Relaxed structures: Fm-3m Cu(111) on I41/amd ScPO4(100)

14 cells of Cu(111) on 2 of ScPO4(100), with [2-31] along [010]; the film is strained by +0.2% and −1.7% in the plane and +0.5% along its normal. The learned potential PET-MAD placed the film on the substrate, for up to three pairs of terminations. DFT then relaxed up to 6 Å on each side of the interface, with the rest of the substrate held and the rest of the film rigid, and the same atoms of each slab alone.

The interface (84 Cu, 96 O, 24 P and 24 Sc atoms), relaxed in r2SCAN+rVV10:
228
Lattice="0 6.5622 0 -11.5947 0 0 0 0 44.8" pbc="T T F"
O -6.194 0 6.921
O -0.397 0 6.921
O -6.851 3.28 6.919
O -1.054 3.28 6.919
O -8.265 1.168 7.993
O -2.468 1.168 7.993
O -10.575 2.113 7.992
O -4.778 2.113 7.992
P -5.801 3.281 8.005
P -0.004 3.281 8.005
O -10.576 4.45 7.99
O -4.778 4.45 7.99
O -8.267 5.394 7.989
O -2.47 5.394 7.989
P -7.244 6.561 8.007
P -1.446 6.561 8.007
Sc -8.605 3.281 8.166
Sc -2.807 3.281 8.166
Sc -10.237 6.561 8.164
Sc -4.44 6.561 8.164
O -6.705 3.282 9.289
O -0.907 3.282 9.289
O -6.34 6.56 9.289
O -0.543 6.56 9.289
O -9.16 3.282 10.192
O -3.363 3.282 10.192
O -9.683 6.561 10.192
O -3.886 6.561 10.192
P -8.701 0 11.378
Sc -5.817 0.001 11.366
P -2.904 0 11.378
Sc -0.02 0.001 11.366
O -7.731 1.189 11.377
O -1.933 1.189 11.377
O -11.112 2.093 11.377
O -5.315 2.093 11.377
P -10.141 3.281 11.379
Sc -7.224 3.283 11.365
P -4.344 3.281 11.379
Sc -1.427 3.283 11.365
O -11.112 4.469 11.379
O -5.314 4.469 11.379
O -7.73 5.374 11.379
O -1.932 5.374 11.379
O -9.668 0 12.564
O -3.871 0 12.564
O -9.173 3.281 12.564
O -3.376 3.281 12.564
O -6.275 0 13.473
O -0.477 0 13.473
O -6.769 3.281 13.473
O -0.972 3.281 13.473
Sc -10.145 0 14.659
P -7.247 0 14.659
Sc -4.348 0 14.659
P -1.449 0 14.659
O -8.219 1.186 14.659
O -2.421 1.186 14.659
O -10.623 2.095 14.659
O -4.825 2.095 14.659
Sc -8.696 3.281 14.659
P -5.797 3.281 14.659
Sc -2.899 3.281 14.659
P 0 3.281 14.659
O -10.623 4.467 14.659
O -4.825 4.467 14.659
O -8.219 5.376 14.659
O -2.421 5.376 14.659
O -6.275 0 15.845
O -0.477 0 15.845
O -6.769 3.281 15.845
O -0.972 3.281 15.845
O -9.668 0 16.754
O -3.871 0 16.754
O -9.173 3.281 16.754
O -3.376 3.281 16.754
P -8.696 0 17.94
Sc -5.797 0 17.94
P -2.899 0 17.94
Sc 0 0 17.94
O -7.724 1.186 17.94
O -1.927 1.186 17.94
O -11.117 2.095 17.94
O -5.32 2.095 17.94
P -10.145 3.281 17.94
Sc -7.247 3.281 17.94
P -4.348 3.281 17.94
Sc -1.449 3.281 17.94
O -11.117 4.467 17.94
O -5.32 4.467 17.94
O -7.724 5.376 17.94
O -1.927 5.376 17.94
O -9.668 0 19.126
O -3.871 0 19.126
O -9.173 3.281 19.126
O -3.376 3.281 19.126
O -6.275 0 20.035
O -0.477 0 20.035
O -6.769 3.281 20.035
O -0.972 3.281 20.035
Sc -10.142 0.001 21.214
Sc -4.346 0 21.219
P -1.447 0.002 21.226
O -8.22 1.187 21.221
O -2.423 1.189 21.224
O -10.622 2.094 21.22
O -4.824 2.092 21.223
Sc -8.7 3.28 21.214
P -5.8 3.279 21.226
Sc -2.901 3.281 21.219
P -0.002 3.282 21.226
O -10.622 4.471 21.222
O -4.824 4.467 21.228
O -8.219 5.372 21.222
O -2.422 5.376 21.228
P -7.245 6.561 21.226
O -0.464 0.007 22.41
O -6.782 3.274 22.41
O -0.981 3.283 22.413
O -6.266 6.56 22.413
O -9.642 0.005 23.295
O -3.855 0.007 23.309
O -9.199 3.275 23.296
O -3.393 3.273 23.309
Sc -11.555 0.002 24.495
P -8.686 0.006 24.506
O -7.681 1.174 24.521
O -1.902 1.182 24.53
O -11.161 2.105 24.52
O -5.345 2.097 24.532
P -10.156 3.273 24.506
Sc -7.286 3.278 24.496
P -4.366 3.287 24.507
Sc -1.489 3.284 24.507
O -11.133 4.462 24.532
O -5.368 4.458 24.491
O -7.708 5.379 24.532
O -1.878 5.383 24.488
Sc -5.758 6.557 24.508
P -2.88 6.554 24.506
O -9.701 0.032 25.649
O -9.141 3.247 25.65
O -3.383 3.325 25.678
O -3.862 6.514 25.678
Cu -9.827 0.426 27.676
Cu -7.309 0.926 27.708
Cu -11.531 2.32 27.709
Cu -9.001 2.807 27.667
Cu -6.509 3.266 27.712
Cu -4.023 3.708 27.685
Cu -1.51 4.213 27.729
Cu -5.735 5.594 27.728
Cu -3.21 6.089 27.675
Cu -0.725 6.547 27.713
Cu -4.909 1.381 27.758
Cu -2.333 1.855 27.758
Cu -10.707 4.659 27.768
Cu -8.128 5.136 27.762
Cu -8.471 0.009 29.75
Cu -3.497 0.943 29.748
Cu -10.115 1.879 29.708
Cu -7.654 2.349 29.742
Cu -9.294 4.222 29.748
Cu -4.318 5.157 29.723
Cu -1.86 5.633 29.748
Cu -5.981 0.468 29.789
Cu -1.009 1.404 29.787
Cu -5.14 2.825 29.761
Cu -2.669 3.289 29.762
Cu -0.183 3.747 29.793
Cu -6.807 4.681 29.794
Cu -10.942 6.108 29.765
Cu -4.609 0.037 31.812
Cu -2.136 0.507 31.817
Cu -11.233 0.983 31.809
Cu -8.762 1.445 31.81
Cu -6.277 1.922 31.805
Cu -3.788 2.382 31.82
Cu -1.307 2.854 31.821
Cu -10.406 3.317 31.812
Cu -7.934 3.787 31.818
Cu -5.437 4.262 31.812
Cu -2.964 4.727 31.816
Cu -0.479 5.204 31.807
Cu -9.584 5.663 31.818
Cu -7.107 6.137 31.818
Cu -0.767 0.066 33.872
Cu -9.877 0.535 33.872
Cu -7.393 1.004 33.872
Cu -4.908 1.472 33.872
Cu -2.423 1.941 33.872
Cu -11.534 2.41 33.872
Cu -9.049 2.879 33.872
Cu -6.564 3.347 33.872
Cu -4.08 3.816 33.872
Cu -1.595 4.285 33.872
Cu -10.705 4.753 33.872
Cu -8.221 5.222 33.872
Cu -5.736 5.691 33.872
Cu -3.252 6.16 33.872
Cu -8.507 0.069 35.913
Cu -6.023 0.538 35.913
Cu -3.538 1.007 35.913
Cu -1.054 1.476 35.913
Cu -10.164 1.944 35.913
Cu -7.679 2.413 35.913
Cu -5.195 2.882 35.913
Cu -2.71 3.351 35.913
Cu -0.226 3.819 35.913
Cu -9.336 4.288 35.913
Cu -6.851 4.757 35.913
Cu -4.366 5.225 35.913
Cu -1.882 5.694 35.913
Cu -10.992 6.163 35.913
Cu -4.649 0.081 37.952
Cu -2.164 0.55 37.952
Cu -11.274 1.019 37.952
Cu -8.79 1.488 37.952
Cu -6.305 1.956 37.952
Cu -3.821 2.425 37.952
Cu -1.336 2.894 37.952
Cu -10.446 3.362 37.952
Cu -7.962 3.831 37.952
Cu -5.477 4.3 37.952
Cu -2.993 4.769 37.952
Cu -0.508 5.237 37.952
Cu -9.618 5.706 37.952
Cu -7.133 6.175 37.952

The slab of I41/amd ScPO4(100) alone (96 O, 24 P and 24 Sc atoms), relaxed in r2SCAN+rVV10:
144
Lattice="0 6.5622 0 -11.5947 0 0 0 0 32" pbc="T T F"
O -6.194 0 6.621
O -0.397 0 6.621
O -6.851 3.28 6.62
O -1.054 3.28 6.62
O -8.265 1.168 7.694
O -2.468 1.168 7.694
O -10.575 2.113 7.692
O -4.778 2.113 7.692
P -5.801 3.281 7.706
P -0.004 3.281 7.706
O -10.576 4.45 7.691
O -4.778 4.45 7.691
O -8.267 5.394 7.69
O -2.47 5.394 7.69
P -7.244 6.561 7.707
P -1.446 6.561 7.707
Sc -8.605 3.281 7.867
Sc -2.807 3.281 7.867
Sc -10.237 6.561 7.864
Sc -4.44 6.561 7.864
O -6.705 3.282 8.99
O -0.907 3.282 8.99
O -6.34 6.56 8.99
O -0.543 6.56 8.99
O -9.16 3.282 9.893
O -3.363 3.282 9.893
O -9.683 6.561 9.893
O -3.886 6.561 9.893
P -8.701 0 11.079
Sc -5.817 0.001 11.066
P -2.904 0 11.079
Sc -0.02 0.001 11.066
O -7.731 1.189 11.077
O -1.933 1.189 11.077
O -11.112 2.093 11.077
O -5.315 2.093 11.077
P -10.141 3.281 11.08
Sc -7.224 3.283 11.066
P -4.344 3.281 11.08
Sc -1.427 3.283 11.066
O -11.112 4.469 11.08
O -5.314 4.469 11.08
O -7.73 5.374 11.079
O -1.932 5.374 11.079
O -9.668 0 12.265
O -3.871 0 12.265
O -9.173 3.281 12.265
O -3.376 3.281 12.265
O -6.275 0 13.174
O -0.477 0 13.174
O -6.769 3.281 13.174
O -0.972 3.281 13.174
Sc -10.145 0 14.36
P -7.247 0 14.36
Sc -4.348 0 14.36
P -1.449 0 14.36
O -8.219 1.186 14.36
O -2.421 1.186 14.36
O -10.623 2.095 14.36
O -4.825 2.095 14.36
Sc -8.696 3.281 14.36
P -5.797 3.281 14.36
Sc -2.899 3.281 14.36
P 0 3.281 14.36
O -10.623 4.467 14.36
O -4.825 4.467 14.36
O -8.219 5.376 14.36
O -2.421 5.376 14.36
O -6.275 0 15.546
O -0.477 0 15.546
O -6.769 3.281 15.546
O -0.972 3.281 15.546
O -9.668 0 16.455
O -3.871 0 16.455
O -9.173 3.281 16.455
O -3.376 3.281 16.455
P -8.696 0 17.641
Sc -5.797 0 17.641
P -2.899 0 17.641
Sc 0 0 17.641
O -7.724 1.186 17.641
O -1.927 1.186 17.641
O -11.117 2.095 17.641
O -5.32 2.095 17.641
P -10.145 3.281 17.641
Sc -7.247 3.281 17.641
P -4.348 3.281 17.641
Sc -1.449 3.281 17.641
O -11.117 4.467 17.641
O -5.32 4.467 17.641
O -7.724 5.376 17.641
O -1.927 5.376 17.641
O -9.668 0 18.827
O -3.871 0 18.827
O -9.173 3.281 18.827
O -3.376 3.281 18.827
O -6.275 0 19.736
O -0.477 0 19.736
O -6.769 3.281 19.736
O -0.972 3.281 19.736
Sc -10.127 0 20.93
P -7.242 0 20.924
Sc -4.329 0 20.93
P -1.445 0 20.924
O -8.215 1.19 20.926
O -2.417 1.19 20.926
O -10.626 2.092 20.926
O -4.829 2.092 20.926
Sc -8.714 3.281 20.929
P -5.801 3.281 20.924
Sc -2.917 3.281 20.929
P -0.004 3.281 20.924
O -10.626 4.471 20.925
O -4.829 4.471 20.925
O -8.215 5.373 20.925
O -2.417 5.373 20.925
O -6.257 0 22.109
O -0.459 0 22.109
O -6.787 3.282 22.109
O -0.989 3.282 22.109
O -9.603 0 23.012
O -3.806 0 23.012
O -9.237 3.281 23.012
O -3.44 3.281 23.012
Sc -11.506 0 24.146
Sc -5.709 0 24.146
Sc -7.334 3.281 24.146
Sc -1.536 3.281 24.146
P -8.699 0 24.292
P -2.902 0 24.292
O -7.675 1.168 24.306
O -1.878 1.168 24.306
O -11.165 2.113 24.306
O -5.367 2.113 24.306
P -10.141 3.281 24.292
P -4.343 3.281 24.292
O -11.164 4.449 24.307
O -5.367 4.449 24.307
O -7.676 5.394 24.307
O -1.878 5.394 24.307
O -9.745 0 25.383
O -3.948 0 25.383
O -9.094 3.281 25.383
O -3.297 3.281 25.383

The strained slab of Fm-3m Cu(111) alone (84 Cu atoms), relaxed in r2SCAN+rVV10:
84
Lattice="0 6.5622 0 -11.5947 0 0 0 0 24" pbc="T T F"
Cu -9.829 0.447 6.866
Cu -7.345 0.916 6.865
Cu -4.86 1.384 6.865
Cu -2.375 1.853 6.865
Cu -11.486 2.322 6.865
Cu -9.001 2.791 6.865
Cu -6.516 3.259 6.865
Cu -4.032 3.728 6.865
Cu -1.547 4.197 6.865
Cu -10.657 4.665 6.866
Cu -8.173 5.134 6.866
Cu -5.688 5.603 6.866
Cu -3.203 6.072 6.865
Cu -0.719 6.54 6.865
Cu -5.977 0.466 8.912
Cu -3.492 0.935 8.912
Cu -1.008 1.404 8.912
Cu -10.118 1.873 8.912
Cu -7.633 2.341 8.912
Cu -5.149 2.81 8.912
Cu -2.664 3.279 8.912
Cu -0.18 3.747 8.912
Cu -9.29 4.216 8.912
Cu -6.805 4.685 8.912
Cu -4.321 5.154 8.912
Cu -1.836 5.622 8.912
Cu -10.946 6.091 8.912
Cu -8.461 6.56 8.912
Cu -4.61 0.024 10.965
Cu -2.126 0.493 10.965
Cu -11.235 0.961 10.965
Cu -8.751 1.43 10.965
Cu -6.266 1.899 10.965
Cu -3.782 2.368 10.965
Cu -1.297 2.836 10.966
Cu -10.407 3.305 10.965
Cu -7.923 3.774 10.966
Cu -5.438 4.243 10.966
Cu -2.954 4.711 10.965
Cu -0.469 5.18 10.965
Cu -9.579 5.649 10.966
Cu -7.095 6.118 10.966
Cu -0.758 0.043 13.022
Cu -9.868 0.512 13.022
Cu -7.383 0.98 13.022
Cu -4.899 1.449 13.022
Cu -2.414 1.918 13.022
Cu -11.524 2.387 13.022
Cu -9.04 2.855 13.022
Cu -6.555 3.324 13.022
Cu -4.071 3.793 13.022
Cu -1.586 4.261 13.022
Cu -10.696 4.73 13.022
Cu -8.211 5.199 13.022
Cu -5.727 5.668 13.022
Cu -3.242 6.136 13.022
Cu -8.498 0.046 15.063
Cu -6.014 0.515 15.063
Cu -3.529 0.984 15.063
Cu -1.044 1.452 15.063
Cu -10.155 1.921 15.063
Cu -7.67 2.39 15.063
Cu -5.185 2.858 15.063
Cu -2.701 3.327 15.063
Cu -0.216 3.796 15.063
Cu -9.326 4.265 15.063
Cu -6.842 4.733 15.063
Cu -4.357 5.202 15.063
Cu -1.873 5.671 15.063
Cu -10.983 6.14 15.063
Cu -4.64 0.058 17.102
Cu -2.155 0.527 17.102
Cu -11.265 0.996 17.102
Cu -8.781 1.464 17.102
Cu -6.296 1.933 17.102
Cu -3.812 2.402 17.102
Cu -1.327 2.87 17.102
Cu -10.437 3.339 17.102
Cu -7.952 3.808 17.102
Cu -5.468 4.277 17.102
Cu -2.983 4.745 17.102
Cu -0.499 5.214 17.102
Cu -9.609 5.683 17.102
Cu -7.124 6.152 17.102
